Relaxed structures from a DFT study of Ru on Al's site paired with one Al vacancy in Ru2Al3 (I4/mmm)

They can include metastable forms and reference structures, such as a clean host or a free molecule. Learned potentials proposed many of the starting structures, and made any amorphous part.

A periodic cell (Al73Ru51), relaxed in r2SCAN:
124
Lattice="-7.6927 -7.6927 -7.143 -7.6927 7.6927 -7.143 7.6927 -7.6927 -7.143" pbc="T T T"
Ru -6.148 -9.227 -19.937
Ru -9.213 -6.15 -19.905
Al -7.643 -7.67 -18.655
Ru -3.33 -6.406 -17.114
Al -9.202 -3.106 -17.069
Al -6.125 -3.092 -17.06
Al -3.074 -3.072 -17.055
Al -6.137 -9.209 -17.02
Al -3.224 -9.039 -16.915
Al -5.972 -6.291 -16.938
Ru -4.608 -10.756 -15.775
Ru -7.667 -7.695 -15.777
Ru -7.639 -4.651 -15.818
Ru -10.757 -4.622 -15.807
Ru -4.568 -4.6 -15.746
Al -3.06 -12.309 -14.28
Ru -3.124 -9.157 -14.308
Al -3.078 -6.192 -14.264
Al -9.23 -6.138 -14.279
Al -9.214 -3.087 -14.304
Al -6.179 -3.058 -14.27
Al -3.051 -3.059 -14.267
Al -0.012 -3.081 -14.295
Al -6.168 -0.001 -14.281
Al -6.192 -6.121 -14.23
Ru -10.767 -1.534 -12.876
Ru -1.55 -10.754 -12.793
Ru 1.551 -10.797 -12.752
Ru -7.682 -7.694 -12.772
Ru -4.623 -7.703 -12.753
Ru -1.52 -7.688 -12.756
Ru 1.541 -7.693 -12.767
Ru -10.772 -4.599 -12.761
Ru -7.717 -4.593 -12.756
Ru -4.62 -4.627 -12.789
Ru -1.525 -4.609 -12.768
Ru 1.548 -4.602 -12.764
Ru -7.716 -1.525 -12.752
Ru -4.616 -1.535 -12.77
Ru -1.524 -1.526 -12.756
Ru -7.71 1.544 -12.765
Ru -4.618 1.542 -12.774
Al -12.288 0.029 -11.679
Al 0.055 -12.356 -11.492
Al -3.061 -9.245 -11.505
Al 0.02 -9.246 -11.503
Al -6.184 -6.122 -11.488
Al -3.065 -6.132 -11.493
Al 0.019 -6.137 -11.503
Al -6.153 -3.072 -11.515
Al -3.075 -3.076 -11.513
Al 0.014 -3.063 -11.511
Al -12.29 -3.032 -11.509
Al -9.289 -3.015 -11.483
Al -9.301 0.039 -11.537
Al -6.156 0.006 -11.522
Al -3.075 0.007 -11.515
Al -9.366 2.943 -11.452
Al -4.637 -7.688 -9.951
Al -1.518 -7.685 -9.943
Al 1.548 -7.691 -9.912
Al 4.609 -7.692 -9.907
Al -7.72 -4.59 -9.936
Al -4.616 -4.604 -9.931
Al -1.525 -4.601 -9.92
Al 1.548 -4.611 -9.925
Al 4.606 -4.617 -9.924
Al -7.689 -1.521 -9.931
Al -4.614 -1.532 -9.915
Al -1.527 -1.526 -9.92
Al -7.681 1.546 -9.919
Al -4.616 1.533 -9.906
Al -1.523 1.524 -9.911
Al -7.742 4.567 -9.921
Al -4.62 4.598 -9.93
Ru -3.073 -9.238 -8.715
Ru 0.008 -9.242 -8.674
Ru -3.077 -6.154 -8.713
Ru -9.236 -6.141 -8.664
Ru -6.171 -6.141 -8.692
Ru 0.011 -6.148 -8.659
Ru 3.075 -6.146 -8.654
Ru -6.165 -3.072 -8.672
Ru -3.073 -3.068 -8.664
Ru 0.016 -3.07 -8.656
Ru -9.265 -3.031 -8.686
Ru -6.158 0.002 -8.65
Ru -6.157 3.073 -8.651
Ru 3.075 -9.228 -8.645
Ru -9.208 0.022 -8.593
Ru -3.075 0.001 -8.65
Ru -9.268 3.03 -8.646
Al -4.634 -7.713 -7.229
Al -1.512 -7.701 -7.186
Al -7.714 -4.588 -7.162
Al -4.616 -4.584 -7.182
Al -1.531 -4.602 -7.155
Al -4.616 4.612 -7.163
Al 4.624 -7.688 -7.138
Al 1.526 -4.613 -7.133
Al -7.671 -1.566 -7.128
Al -4.617 -1.555 -7.139
Al -1.53 -1.558 -7.133
Al 1.544 -1.565 -7.117
Al -4.611 1.545 -7.138
Al -7.671 1.556 -7.124
Ru -3.085 -6.163 -5.804
Ru -6.154 -6.147 -5.734
Ru -3.074 -3.095 -5.616
Ru -0.031 -3.112 -5.592
Ru 3.073 -3.083 -5.618
Ru -3.077 -0.002 -5.636
Al -4.576 -4.694 -4.394
Al 1.531 -4.628 -4.363
Al 4.625 -4.628 -4.367
Al -4.612 -1.541 -4.375
Al -1.542 -1.536 -4.368
Al -4.612 1.539 -4.377
Al -1.545 1.534 -4.373
Al 1.5 -1.572 -4.347
Al -0.01 0.003 -2.779
Ru 1.524 -1.553 -1.545
Ru -1.542 -1.538 -1.514
Al -0.01 -0.007 -0.016

A periodic cell (Al73Ru51), relaxed in r2SCAN:
124
Lattice="-7.6927 -7.6927 -7.143 -7.6927 7.6927 -7.143 7.6927 -7.6927 -7.143" pbc="T T T"
Ru -6.142 -9.233 -19.933
Ru -6.137 -6.162 -19.906
Al -7.673 -7.702 -18.653
Ru -3.1 -8.977 -17.119
Al -12.304 -3.077 -17.086
Al -9.237 -3.076 -17.086
Al -6.131 -3.095 -17.061
Al -3.078 -12.303 -17.05
Al -6.089 -9.208 -17.03
Al -6.148 -6.16 -17.036
Al -3.078 -3.085 -17.038
Al -3.081 -6.264 -16.879
Ru -4.597 -10.765 -15.774
Ru -7.684 -7.699 -15.801
Ru -7.708 -4.609 -15.814
Ru -4.619 -4.633 -15.79
Ru -4.7 -7.674 -15.565
Ru -1.458 -7.687 -15.593
Al -3.071 -9.298 -14.252
Al -9.228 -6.147 -14.285
Al -9.224 -3.086 -14.313
Al -6.176 -3.066 -14.29
Al -3.077 -3.087 -14.288
Al -6.243 -6.062 -14.243
Ru -10.77 -1.532 -12.947
Ru -1.528 -10.795 -12.768
Ru -4.64 -7.711 -12.846
Ru -1.513 -7.707 -12.841
Ru 1.559 -7.695 -12.766
Ru -10.77 -4.603 -12.773
Ru -4.631 -4.592 -12.789
Ru -1.523 -4.592 -12.788
Ru -7.706 -1.541 -12.784
Ru -4.624 -1.526 -12.775
Ru -1.53 -1.526 -12.774
Ru -7.712 1.529 -12.761
Ru -4.625 1.531 -12.767
Ru -1.529 1.531 -12.767
Ru 1.557 -10.787 -12.747
Ru -7.734 -4.583 -12.737
Ru 1.577 -4.585 -12.74
Al -3.079 -6.168 -11.646
Al -12.251 -0.018 -11.598
Al -9.293 -0.023 -11.585
Al 0.009 -12.32 -11.501
Al -6.149 -9.221 -11.513
Al -3.076 -9.22 -11.528
Al -0.007 -9.22 -11.514
Al -6.154 -6.151 -11.526
Al 0.001 -6.15 -11.527
Al -6.151 -3.074 -11.511
Al -3.077 -3.068 -11.535
Al -0.001 -3.072 -11.511
Al -12.218 -2.991 -11.504
Al -9.326 -2.987 -11.497
Al -6.172 -0.008 -11.51
Al -3.077 -0.002 -11.52
Al -4.608 -7.67 -9.947
Al -1.547 -7.67 -9.948
Al 1.541 -7.69 -9.925
Al 4.614 -7.688 -9.902
Al -7.715 -4.597 -9.935
Al -4.597 -4.63 -9.949
Al -1.558 -4.629 -9.949
Al 1.56 -4.598 -9.934
Al -7.747 -1.52 -9.893
Al -4.615 -1.538 -9.917
Al -1.539 -1.538 -9.917
Al -7.701 1.53 -9.894
Al -4.616 1.526 -9.914
Al -1.538 1.526 -9.914
Al -7.718 4.596 -9.917
Ru -3.077 -9.224 -8.709
Ru 0.002 -9.231 -8.682
Ru 3.078 -9.226 -8.653
Ru -9.229 -6.147 -8.653
Ru -6.158 -6.144 -8.678
Ru -3.077 -6.148 -8.664
Ru 0.003 -6.144 -8.678
Ru 3.074 -6.146 -8.652
Ru -6.156 -3.082 -8.678
Ru -3.077 -3.081 -8.666
Ru 0.003 -3.082 -8.68
Ru -6.16 -0.007 -8.657
Ru -3.076 -0.007 -8.65
Ru -6.142 3.082 -8.671
Ru -3.077 3.071 -8.665
Ru -9.252 -3.068 -8.64
Ru -9.231 3.058 -8.646
Al -4.647 -7.686 -7.198
Al -1.508 -7.687 -7.195
Al -4.629 -4.605 -7.157
Al -1.525 -4.604 -7.157
Al -4.623 4.606 -7.172
Al -7.679 -7.689 -7.149
Al 1.523 -7.689 -7.148
Al 4.615 -7.691 -7.14
Al -7.677 -4.619 -7.143
Al 1.519 -4.622 -7.139
Al 4.617 -4.628 -7.128
Al -7.622 -1.614 -7.115
Al -4.615 -1.553 -7.143
Al -1.539 -1.553 -7.143
Al 1.461 -1.62 -7.112
Al -4.619 1.546 -7.142
Al -7.615 1.62 -7.104
Al -7.673 4.626 -7.148
Ru -3.076 -6.156 -5.715
Ru -3.077 -3.095 -5.619
Ru -0.021 -3.095 -5.602
Ru 3.066 -3.102 -5.624
Ru -3.078 -0.002 -5.635
Ru -0.021 -0.002 -5.623
Al 1.528 -4.628 -4.357
Al 4.615 -4.63 -4.367
Al -4.603 -1.542 -4.364
Al -1.553 -1.542 -4.363
Al -4.604 1.54 -4.371
Al -1.552 1.539 -4.37
Al -4.579 -4.66 -4.347
Al -1.578 -4.661 -4.346
Al -0.003 0.003 -2.783
Ru -1.54 -1.533 -1.511
Ru 1.535 -1.539 -1.541

A periodic cell (Al73Ru51), relaxed in r2SCAN:
124
Lattice="-7.6927 -7.6927 -7.143 -7.6927 7.6927 -7.143 7.6927 -7.6927 -7.143" pbc="T T T"
Ru -6.15 -9.228 -19.908
Ru -9.23 -6.149 -19.917
Ru -6.156 -6.15 -19.918
Al -6.151 -9.22 -17.061
Al -6.175 -6.143 -17.058
Al -9.231 -3.077 -17.067
Al -3.078 -9.22 -17.036
Al -3.078 -6.146 -16.982
Al -6.141 -3.092 -17.047
Al -3.078 -3.089 -17.037
Ru -4.623 -7.686 -15.781
Ru -10.77 -4.613 -15.804
Ru -7.706 -4.613 -15.796
Ru -4.629 -4.632 -15.782
Al -3.078 -12.305 -14.288
Ru -3.078 -9.169 -14.288
Al -6.166 -6.156 -14.288
Al -12.301 -3.065 -14.288
Al -9.24 -3.065 -14.288
Al -6.166 -3.059 -14.288
Al -3.077 -3.084 -14.288
Ru -1.543 -10.775 -12.775
Ru 1.535 -10.774 -12.765
Ru -4.624 -7.686 -12.795
Ru -1.532 -7.685 -12.795
Ru 1.542 -7.695 -12.773
Ru -10.77 -4.613 -12.772
Ru -7.706 -4.613 -12.781
Ru -4.629 -4.632 -12.795
Ru -1.526 -4.632 -12.794
Ru 1.551 -4.613 -12.781
Ru -10.77 -1.529 -12.761
Ru -7.698 -1.535 -12.765
Ru -4.617 -1.532 -12.776
Ru -1.538 -1.532 -12.776
Ru -10.77 1.539 -12.782
Ru -7.692 1.543 -12.775
Ru -4.619 1.544 -12.774
Al -3.078 -6.146 -11.594
Al 0.001 -12.311 -11.509
Al -6.151 -9.22 -11.516
Al -3.077 -9.22 -11.54
Al -0.004 -9.22 -11.516
Al -6.175 -6.143 -11.518
Al 0.02 -6.143 -11.518
Al -9.231 -3.077 -11.509
Al -6.141 -3.092 -11.529
Al -3.078 -3.089 -11.539
Al -0.014 -3.092 -11.529
Al -12.307 0.022 -11.506
Al -9.234 0.022 -11.506
Al -6.153 0 -11.518
Al -3.078 0.002 -11.518
Al -0.003 0 -11.518
Al -4.614 -7.671 -9.927
Al -1.541 -7.671 -9.927
Al 1.54 -7.693 -9.915
Al 4.615 -7.691 -9.915
Al -7.691 -4.618 -9.924
Al -4.608 -4.625 -9.924
Al -1.547 -4.625 -9.924
Al 1.536 -4.618 -9.924
Al 4.615 -4.625 -9.924
Al -7.697 -1.528 -9.918
Al -4.613 -1.545 -9.922
Al -1.542 -1.544 -9.922
Al -7.673 1.55 -9.916
Al -4.617 1.534 -9.912
Al -1.539 1.534 -9.912
Al -7.707 4.601 -9.904
Al -4.617 4.616 -9.924
Ru -6.15 -9.228 -8.669
Ru -3.078 -9.222 -8.672
Ru -0.005 -9.227 -8.669
Ru 3.076 -9.225 -8.657
Ru -3.078 -6.154 -8.651
Ru -9.229 -6.149 -8.66
Ru -6.156 -6.15 -8.658
Ru 0.001 -6.15 -8.658
Ru 3.074 -6.149 -8.659
Ru -9.236 -3.083 -8.658
Ru -6.157 -3.081 -8.668
Ru -3.078 -3.084 -8.663
Ru 0.002 -3.081 -8.668
Ru 3.081 -3.083 -8.658
Ru -6.151 -0.003 -8.66
Ru -3.078 -0.003 -8.66
Ru -0.005 -0.003 -8.66
Ru -6.142 3.08 -8.652
Ru -9.225 0.007 -8.638
Ru -9.219 3.06 -8.639
Al -7.69 -7.694 -7.145
Al -4.62 -7.695 -7.145
Al -1.535 -7.695 -7.145
Al 1.535 -7.694 -7.145
Al 4.615 -7.692 -7.145
Al -7.691 -4.614 -7.145
Al -4.619 -4.608 -7.145
Al -1.536 -4.609 -7.145
Al 1.536 -4.614 -7.145
Al -7.687 -1.555 -7.145
Al 1.532 -1.556 -7.145
Al -4.614 -1.547 -7.145
Al -1.541 -1.547 -7.145
Al -7.683 1.537 -7.145
Al -4.613 1.532 -7.145
Al -1.542 1.532 -7.145
Al -7.683 4.633 -7.145
Ru -3.078 -3.084 -5.627
Ru 0.002 -3.082 -5.622
Ru 3.081 -3.083 -5.632
Ru -3.078 -0.003 -5.63
Ru -0.004 -0.003 -5.63
Al -4.608 -4.625 -4.366
Al -1.547 -4.625 -4.366
Al 1.536 -4.618 -4.366
Al 4.615 -4.625 -4.366
Al -4.613 -1.544 -4.368
Al -1.542 -1.545 -4.368
Al -4.616 1.535 -4.378
Al -1.539 1.534 -4.378
Al -4.617 4.616 -4.366
Al -0.002 0 -2.773
Ru -1.538 -1.532 -1.514

A periodic cell (Al73Ru51), relaxed in r2SCAN:
124
Lattice="-7.6927 -7.6927 -7.143 -7.6927 7.6927 -7.143 7.6927 -7.6927 -7.143" pbc="T T T"
Ru -6.155 -9.205 -19.906
Ru -9.203 -6.148 -19.9
Al -7.602 -7.599 -18.614
Al -4.716 -7.593 -18.612
Al -7.586 -4.723 -18.595
Al -4.71 -4.707 -18.614
Al -3.111 -9.198 -17.072
Al -3.081 -6.143 -17.057
Al -9.188 -3.12 -17.069
Al -3.111 -3.113 -17.064
Al -9.218 -6.159 -17.032
Al -6.149 -3.091 -17.032
Ru -7.652 -7.673 -15.79
Ru -4.647 -7.662 -15.814
Ru -4.636 -4.657 -15.79
Ru -7.659 -4.649 -15.79
Al -3.062 -12.294 -14.279
Al -0.036 -12.272 -14.301
Ru -3.115 -9.194 -14.315
Al -0.015 -9.247 -14.28
Al -6.154 -6.155 -14.307
Al -3.069 -6.162 -14.278
Al -12.307 -3.061 -14.284
Al -9.214 -3.094 -14.303
Al -6.148 -3.07 -14.281
Al -3.091 -3.094 -14.297
Al -0.006 -3.062 -14.283
Al -12.274 -0.035 -14.304
Al -9.247 -0.002 -14.284
Al -3.063 0.003 -14.282
Al -0.04 -0.032 -14.302
Ru -1.522 -10.786 -12.752
Ru 1.533 -10.799 -12.757
Ru -4.616 -7.693 -12.757
Ru -1.537 -7.696 -12.775
Ru 1.532 -7.699 -12.773
Ru -7.697 -4.612 -12.77
Ru -4.611 -4.617 -12.756
Ru -1.534 -4.617 -12.773
Ru 1.535 -4.615 -12.782
Ru -7.699 -1.534 -12.776
Ru -4.609 -1.535 -12.775
Ru -1.522 -1.522 -12.752
Ru -10.796 1.539 -12.763
Ru -7.693 1.541 -12.782
Ru -4.61 1.545 -12.773
Ru -10.787 -1.522 -12.747
Al -3.06 -9.249 -11.525
Al 0.01 -9.239 -11.503
Al -6.168 -6.141 -11.497
Al -3.072 -6.146 -11.503
Al 0.007 -6.149 -11.515
Al -9.239 -3.069 -11.518
Al -6.152 -3.073 -11.521
Al -3.062 -3.063 -11.513
Al 0.002 -3.074 -11.52
Al -9.23 0.015 -11.516
Al -6.15 0.002 -11.527
Al -3.07 0.007 -11.512
Al -4.617 -7.691 -9.933
Al -1.53 -7.687 -9.919
Al 1.542 -7.691 -9.91
Al 4.612 -7.692 -9.917
Al -7.698 -4.611 -9.936
Al -4.613 -4.605 -9.927
Al -1.533 -4.613 -9.912
Al 1.529 -4.626 -9.924
Al 4.612 -4.62 -9.93
Al -7.689 -1.535 -9.93
Al -4.617 -1.535 -9.917
Al -1.503 -1.505 -9.921
Al 1.526 -1.534 -9.914
Al -7.682 1.547 -9.924
Al -4.618 1.535 -9.91
Al -7.696 4.61 -9.913
Al -4.622 4.607 -9.919
Ru -3.066 -9.242 -8.677
Ru -0.001 -9.228 -8.662
Ru 3.078 -9.228 -8.659
Ru -3.076 -6.155 -8.666
Ru -9.236 -6.146 -8.664
Ru -6.16 -6.149 -8.699
Ru 3.076 -6.146 -8.657
Ru -9.25 -3.059 -8.669
Ru -6.162 -3.073 -8.665
Ru -3.067 -3.066 -8.668
Ru 0.006 -3.083 -8.662
Ru 3.073 -3.078 -8.665
Ru -9.23 0.003 -8.665
Ru -6.162 0.001 -8.657
Ru -3.081 0 -8.659
Ru -9.226 3.07 -8.662
Ru -3.081 3.078 -8.662
Ru 0.002 -6.154 -8.65
Ru -6.155 3.075 -8.649
Al -4.584 -4.577 -7.159
Al -1.523 -1.524 -7.154
Al 1.545 -7.696 -7.146
Al -1.554 -4.611 -7.14
Al 1.539 -4.615 -7.145
Al -4.618 -1.553 -7.139
Al 1.545 -1.547 -7.135
Al -7.693 1.537 -7.145
Al -4.613 1.532 -7.146
Al -1.546 1.532 -7.138
Ru -6.155 -6.154 -5.839
Ru -3.094 -3.094 -5.609
Ru 0 -3.082 -5.63
Ru 3.079 -3.079 -5.632
Ru -3.081 -0.006 -5.632
Ru 0.001 -0.004 -5.613
Ru -3.082 3.083 -5.633
Al -1.542 -4.619 -4.377
Al 1.533 -4.623 -4.372
Al 4.623 -4.625 -4.36
Al -1.553 -1.554 -4.37
Al -4.622 -1.546 -4.369
Al 1.53 -1.544 -4.36
Al -4.618 1.534 -4.384
Al -1.543 1.537 -4.378
Al -4.631 4.614 -4.373
Al -0.012 -0.002 -2.784
Ru -1.55 -1.55 -1.525
Ru 1.538 -1.539 -1.523

A periodic cell (Al73Ru51), relaxed in r2SCAN:
124
Lattice="-7.6927 -7.6927 -7.143 -7.6927 7.6927 -7.143 7.6927 -7.6927 -7.143" pbc="T T T"
Ru -9.212 -6.138 -19.902
Al -7.624 -7.652 -18.681
Al -7.561 -4.748 -18.587
Ru -5.897 -6.412 -17.102
Al -9.188 -3.121 -17.067
Al -6.156 -3.074 -17.056
Al -3.098 -3.085 -17.064
Al -3.125 -9.184 -16.983
Al -6.037 -9.072 -16.964
Al -3.237 -6.272 -16.964
Ru -4.604 -10.754 -15.77
Ru -7.703 -7.651 -15.757
Ru -7.658 -4.651 -15.792
Ru -4.658 -4.606 -15.756
Al -3.062 -12.313 -14.277
Ru -3.114 -9.196 -14.309
Al 0.004 -9.247 -14.277
Al -6.165 -6.144 -14.256
Al 0.003 -6.142 -14.277
Al -12.301 -3.081 -14.305
Al -9.229 -3.08 -14.296
Al -6.175 -3.058 -14.27
Al -3.05 -3.061 -14.27
Al -0.025 -3.089 -14.301
Al -6.159 0 -14.281
Al -3.062 0 -14.283
Al -3.058 -6.163 -14.237
Ru -1.547 -10.762 -12.785
Ru 1.521 -10.79 -12.759
Ru -7.683 -7.7 -12.789
Ru -4.606 -7.703 -12.756
Ru -1.528 -7.685 -12.751
Ru 1.535 -7.694 -12.774
Ru -10.778 -4.602 -12.755
Ru -7.708 -4.601 -12.772
Ru -4.609 -4.626 -12.789
Ru -1.517 -4.602 -12.753
Ru 1.541 -4.601 -12.769
Ru -10.776 -1.533 -12.798
Ru -7.707 -1.531 -12.755
Ru -4.614 -1.536 -12.771
Ru -1.515 -1.521 -12.754
Ru -7.708 1.535 -12.769
Ru -4.615 1.541 -12.774
Al -12.335 0.026 -11.675
Al -3.056 -9.252 -11.504
Al 0.007 -9.235 -11.507
Al -6.179 -6.13 -11.501
Al -3.06 -6.125 -11.486
Al 0.021 -6.14 -11.505
Al -9.252 -3.057 -11.499
Al -6.15 -3.079 -11.519
Al -3.072 -3.07 -11.511
Al -12.326 -3.036 -11.513
Al 0.05 -3.024 -11.496
Al -9.273 0.017 -11.513
Al -6.153 0.007 -11.52
Al -3.074 0.004 -11.519
Al -4.623 -7.686 -9.947
Al -1.522 -7.683 -9.93
Al 1.545 -7.692 -9.905
Al 4.609 -7.693 -9.916
Al -7.699 -4.61 -9.937
Al -4.619 -4.605 -9.93
Al -1.506 -4.584 -9.92
Al 1.545 -4.613 -9.918
Al 4.605 -4.62 -9.932
Al -7.689 -1.528 -9.932
Al -4.616 -1.533 -9.916
Al -1.531 -1.518 -9.921
Al -7.696 1.531 -9.918
Al -4.617 1.531 -9.906
Al -1.543 1.54 -9.913
Al -7.725 4.583 -9.92
Al -4.626 4.598 -9.93
Ru -3.068 -9.241 -8.7
Ru 0.001 -9.232 -8.661
Ru -6.161 -6.148 -8.698
Ru -3.067 -6.145 -8.699
Ru 0.008 -6.141 -8.654
Ru 3.074 -6.146 -8.655
Ru -9.237 -3.072 -8.671
Ru -6.162 -3.07 -8.667
Ru -3.068 -3.07 -8.668
Ru 0.046 -3.024 -8.675
Ru -6.163 0.003 -8.655
Ru -9.285 3.031 -8.675
Ru -6.168 3.068 -8.654
Ru -3.076 3.076 -8.661
Ru 3.078 -9.232 -8.647
Ru -9.248 -0.012 -8.627
Ru -3.077 -0.002 -8.647
Al -4.597 -7.712 -7.225
Al -1.536 -7.701 -7.162
Al -7.709 -4.6 -7.157
Al -4.609 -4.585 -7.179
Al -1.527 -4.591 -7.158
Al 1.526 -4.619 -7.134
Al -4.616 -1.554 -7.14
Al -1.555 -1.566 -7.127
Al 1.547 -1.558 -7.094
Al -4.616 1.543 -7.138
Al -1.559 1.559 -7.127
Ru -6.149 -6.16 -5.798
Ru -3.08 -6.152 -5.722
Ru -6.157 6.156 -5.722
Ru -3.095 -3.101 -5.611
Ru -0.014 -3.099 -5.61
Ru 3.069 -3.088 -5.608
Ru -3.08 -0.003 -5.628
Al -4.657 -4.685 -4.395
Al -1.593 -4.666 -4.353
Al 1.524 -4.638 -4.362
Al 4.619 -4.624 -4.364
Al -4.621 -1.542 -4.376
Al -1.546 -1.544 -4.368
Al -4.623 1.537 -4.377
Al -1.537 1.533 -4.376
Al 1.509 -1.556 -4.343
Al -0.011 0.002 -2.787
Ru 1.529 -1.55 -1.556
Ru -1.546 -1.548 -1.526
Ru -1.546 1.546 -1.524
Al -0.032 -0.008 -0.036

A periodic cell (Al73Ru51), relaxed in r2SCAN:
124
Lattice="-7.6927 -7.6927 -7.143 -7.6927 7.6927 -7.143 7.6927 -7.6927 -7.143" pbc="T T T"
Ru -9.22 -6.163 -19.909
Ru -6.153 -6.155 -19.931
Al -7.665 -7.7 -18.646
Al -3.076 -12.304 -17.06
Ru -3.323 -8.986 -17.118
Al -3.078 -3.084 -17.059
Al -6.067 -9.194 -17.004
Al -9.218 -6.159 -17.043
Al -3.114 -6.241 -17.003
Al -6.166 -6.142 -16.986
Al -9.195 -3.113 -17.045
Al -6.149 -3.09 -17.043
Ru -7.681 -4.627 -15.75
Ru -4.597 -4.627 -15.809
Ru -4.599 -10.781 -15.732
Ru -4.732 -7.576 -15.469
Al -3.056 -12.323 -14.271
Al -9.227 -6.153 -14.284
Al 0.02 -6.129 -14.264
Al -9.239 -3.068 -14.3
Al -6.155 -3.081 -14.284
Al -3.053 -3.065 -14.295
Al -3.024 -9.283 -14.249
Al -3.01 -6.086 -14.237
Ru -10.777 -1.531 -12.925
Ru -1.517 -10.791 -12.774
Ru 1.548 -10.781 -12.766
Ru -4.568 -7.74 -12.812
Ru -1.511 -7.693 -12.763
Ru 1.548 -7.694 -12.766
Ru -10.778 -4.604 -12.772
Ru -4.616 -4.601 -12.815
Ru -1.513 -4.598 -12.753
Ru 1.557 -4.592 -12.755
Ru -7.704 -1.53 -12.772
Ru -4.614 -1.53 -12.778
Ru -1.527 -1.54 -12.762
Ru 1.541 -1.54 -12.831
Ru -10.768 1.537 -12.831
Ru -7.716 1.521 -12.755
Ru -4.614 1.529 -12.766
Ru -7.744 -4.564 -12.743
Al -6.15 -6.158 -11.646
Al -12.303 -0.005 -11.646
Al 0.016 -12.324 -11.516
Al -3.055 -9.252 -11.491
Al -6.154 -9.222 -11.524
Al 0.01 -9.241 -11.502
Al -3.086 -6.154 -11.524
Al 0.018 -6.148 -11.506
Al -6.153 -3.072 -11.53
Al -3.096 -3.087 -11.527
Al -12.249 -3.009 -11.535
Al -9.32 -2.988 -11.483
Al 0.034 -3.05 -11.497
Al -9.299 -0.059 -11.535
Al -6.157 -0.004 -11.519
Al -3.07 -0.003 -11.511
Al -4.629 -7.679 -9.957
Al -7.705 -4.603 -9.955
Al -7.68 -7.672 -9.939
Al -1.53 -7.686 -9.94
Al 1.549 -7.692 -9.913
Al 4.618 -7.689 -9.915
Al -4.636 -4.628 -9.939
Al -1.536 -4.611 -9.936
Al 1.561 -4.606 -9.916
Al -7.697 -1.539 -9.917
Al -4.619 -1.541 -9.915
Al -1.531 -1.538 -9.916
Al -7.702 1.516 -9.916
Al -4.616 1.528 -9.913
Al -7.697 4.614 -9.936
Al -4.622 4.608 -9.94
Ru -3.072 -9.236 -8.711
Ru 0.01 -9.226 -8.661
Ru 3.086 -9.229 -8.658
Ru -9.228 -6.147 -8.665
Ru -6.164 -6.144 -8.663
Ru -3.079 -6.148 -8.687
Ru 0.006 -6.149 -8.667
Ru -6.161 -3.08 -8.665
Ru -3.08 -3.082 -8.668
Ru 0.018 -3.084 -8.672
Ru -9.265 -3.043 -8.683
Ru -3.079 -0.009 -8.658
Ru 0.012 -0.018 -8.666
Ru -9.224 3.059 -8.672
Ru -6.159 3.072 -8.667
Ru -3.082 3.067 -8.661
Ru 3.081 -6.146 -8.649
Ru -9.22 -0.016 -8.589
Ru -6.162 -0.003 -8.649
Al -4.627 -7.681 -7.214
Al -1.524 -7.686 -7.181
Al -7.7 -4.608 -7.164
Al -4.616 -4.609 -7.156
Al -1.533 -4.612 -7.156
Al -1.551 -1.562 -7.152
Al -7.696 4.61 -7.156
Al -4.622 4.601 -7.181
Al 1.534 -7.692 -7.142
Al 4.626 -7.692 -7.143
Al 1.514 -4.635 -7.121
Al -7.678 -1.559 -7.128
Al 1.471 -1.606 -7.094
Al -4.616 -1.549 -7.143
Al -4.616 1.544 -7.142
Ru -0.014 0 -5.672
Ru -3.075 -3.088 -5.619
Ru -0.017 -3.102 -5.61
Ru 3.078 -3.104 -5.62
Ru -3.086 -0.001 -5.635
Al -4.608 -4.643 -4.36
Al -1.565 -4.649 -4.354
Al 1.533 -4.634 -4.362
Al 4.625 -4.625 -4.359
Al -4.612 -1.545 -4.368
Al -1.529 -1.519 -4.384
Al -4.611 1.542 -4.376
Al -1.544 1.538 -4.387
Ru -1.533 -1.536 -1.526
Ru 1.533 -1.536 -1.544
Al -0.006 0.001 -0.013
